Relaxed crystal structures

Mg2Ni3Ge (R-3m), relaxed in r2SCAN:
{"group": "R-3m", "cell": {"a": 4.982, "c": 11.255}, "sites": [["Mg", "6c", 0, 0, 0.3754], ["Ni", "9d", 0.5, 0, 0.5], ["Ge", "3a", 0, 0, 0]]}

YMgNi4 (F-43m), relaxed in r2SCAN:
{"group": "F-43m", "cell": {"a": 6.943}, "sites": [["Y", "4a", 0, 0, 0], ["Mg", "4c", 0.25, 0.25, 0.25], ["Ni", "16e", 0.6237, 0.6237, 0.6237]]}

ScMgNi4 (F-43m), relaxed in r2SCAN:
{"group": "F-43m", "cell": {"a": 6.789}, "sites": [["Sc", "4a", 0, 0, 0], ["Mg", "4c", 0.25, 0.25, 0.25], ["Ni", "16e", 0.6243, 0.6243, 0.6243]]}

Mg2Ni3Be (R-3m), relaxed in r2SCAN:
{"group": "R-3m", "cell": {"a": 4.862, "c": 10.8}, "sites": [["Mg", "6c", 0, 0, 0.3743], ["Ni", "9d", 0.5, 0, 0.5], ["Be", "3a", 0, 0, 0]]}

MgNi3B2 (P6/mmm), relaxed in r2SCAN:
{"group": "P6/mmm", "cell": {"a": 4.838, "c": 2.992}, "sites": [["Mg", "1a", 0, 0, 0], ["B", "2c", "1/3", "2/3", 0], ["Ni", "3g", 0.5, 0, 0.5]]}

MgNi2Be (P4/mmm), relaxed in r2SCAN:
{"group": "P4/mmm", "cell": {"a": 2.673, "c": 6.208}, "sites": [["Be", "1a", 0, 0, 0], ["Mg", "1b", 0, 0, 0.5], ["Ni", "2h", 0.5, 0.5, 0.2019]]}

MgNi3Be2 (P6/mmm), relaxed in r2SCAN:
{"group": "P6/mmm", "cell": {"a": 4.863, "c": 3.294}, "sites": [["Mg", "1a", 0, 0, 0], ["Be", "2c", "1/3", "2/3", 0], ["Ni", "3g", 0.5, 0, 0.5]]}

MgNi4B (P6/mmm), relaxed in r2SCAN:
{"group": "P6/mmm", "cell": {"a": 4.82, "c": 6.774}, "sites": [["Mg", "1a", 0, 0, 0], ["Mg", "1b", 0, 0, 0.5], ["Ni", "2c", "1/3", "2/3", 0], ["B", "2d", "1/3", "2/3", 0.5], ["Ni", "6i", 0.5, 0, 0.2935]]}

Mg2Ni3Be (P63/mmc), relaxed in r2SCAN:
{"group": "P6_3/mmc", "cell": {"a": 4.87, "c": 7.179}, "sites": [["Mg", "4f", "1/3", "2/3", 0.0618], ["Be", "2a", 0, 0, 0], ["Ni", "6h", 0.8339, 0.6678, 0.25]]}

Mg2Ni3Al (R-3m), relaxed in r2SCAN:
{"group": "R-3m", "cell": {"a": 4.979, "c": 11.365}, "sites": [["Mg", "6c", 0, 0, 0.3767], ["Ni", "9d", 0.5, 0, 0.5], ["Al", "3a", 0, 0, 0]]}

Ti2Ni2In (P4/mbm), relaxed in r2SCAN:
{"group": "P4/mbm", "cell": {"a": 6.933, "c": 3.065}, "sites": [["Ti", "4h", 0.1641, 0.6641, 0.5], ["Ni", "4g", 0.3738, 0.8738, 0], ["In", "2a", 0, 0, 0]]}
